Relaxed structures: I-4 Ni3P(110) on P213 FeSi(110)

2 cells of Ni3P(110) on 2 of FeSi(110), with [001] along [001]; the film is strained by +1.9% and −0.5% in the plane and −0.5% along its normal. The learned potential PET-MAD placed the film on the substrate, for up to three pairs of terminations. DFT then relaxed up to 6 Å on each side of the interface, with the rest of the substrate held and the rest of the film rigid, and the same atoms of each slab alone.

The strained slab of I-4 Ni3P(110) alone (48 Ni and 16 P atoms), relaxed in r2SCAN+rVV10:
64
Lattice="4.3987 0 0 0 12.4413 0 0 0 24" pbc="T T F"
Ni 3.648 3.594 6.64
Ni 1.449 9.815 6.641
Ni 0.273 5.994 6.698
Ni 2.473 12.215 6.699
P 1.444 4.222 6.792
P 3.644 10.443 6.793
Ni 1.363 2.056 6.92
Ni 3.563 8.277 6.92
P 3.591 1.512 7.213
P 1.392 7.732 7.211
Ni 2.562 5.909 7.666
Ni 0.363 12.13 7.667
Ni 2.445 3.372 8.679
Ni 0.245 9.593 8.679
Ni 0.214 4.596 8.753
Ni 2.414 10.816 8.754
Ni 2.431 0.78 9.045
Ni 0.231 7.001 9.044
Ni 0.235 1.999 9.161
Ni 2.434 8.219 9.159
Ni 2.519 5.621 10.072
Ni 0.32 11.842 10.072
P 1.288 3.751 10.41
P 3.488 9.972 10.41
P 3.638 1.082 10.917
P 1.439 7.302 10.916
Ni 3.478 3.351 10.967
Ni 1.28 9.571 10.966
Ni 1.471 1.648 11.313
Ni 0.256 5.5 11.327
Ni 3.669 7.869 11.313
Ni 2.455 11.72 11.327
Ni 1.473 3.728 12.643
Ni 3.672 9.949 12.643
Ni 2.444 6.12 12.698
Ni 0.245 12.34 12.698
Ni 3.469 2.047 13.018
P 3.64 4.314 13.043
Ni 1.27 8.268 13.018
P 1.44 10.534 13.043
P 1.271 1.662 13.577
P 3.47 7.882 13.577
Ni 0.308 6.003 13.9
Ni 2.507 12.223 13.9
Ni 0.236 3.398 14.805
Ni 2.435 9.619 14.805
Ni 2.438 4.592 14.928
Ni 0.239 10.813 14.928
Ni 0.223 0.775 15.224
Ni 2.423 6.996 15.224
Ni 2.453 2.013 15.298
Ni 0.254 8.233 15.298
Ni 0.357 5.695 16.299
Ni 2.556 11.916 16.299
P 3.585 3.863 16.757
P 1.386 10.083 16.757
Ni 1.364 3.343 17.069
Ni 3.563 9.564 17.069
P 1.456 1.171 17.176
P 3.655 7.391 17.176
Ni 3.667 1.776 17.346
Ni 2.479 5.616 17.285
Ni 1.467 7.997 17.346
Ni 0.279 11.836 17.285
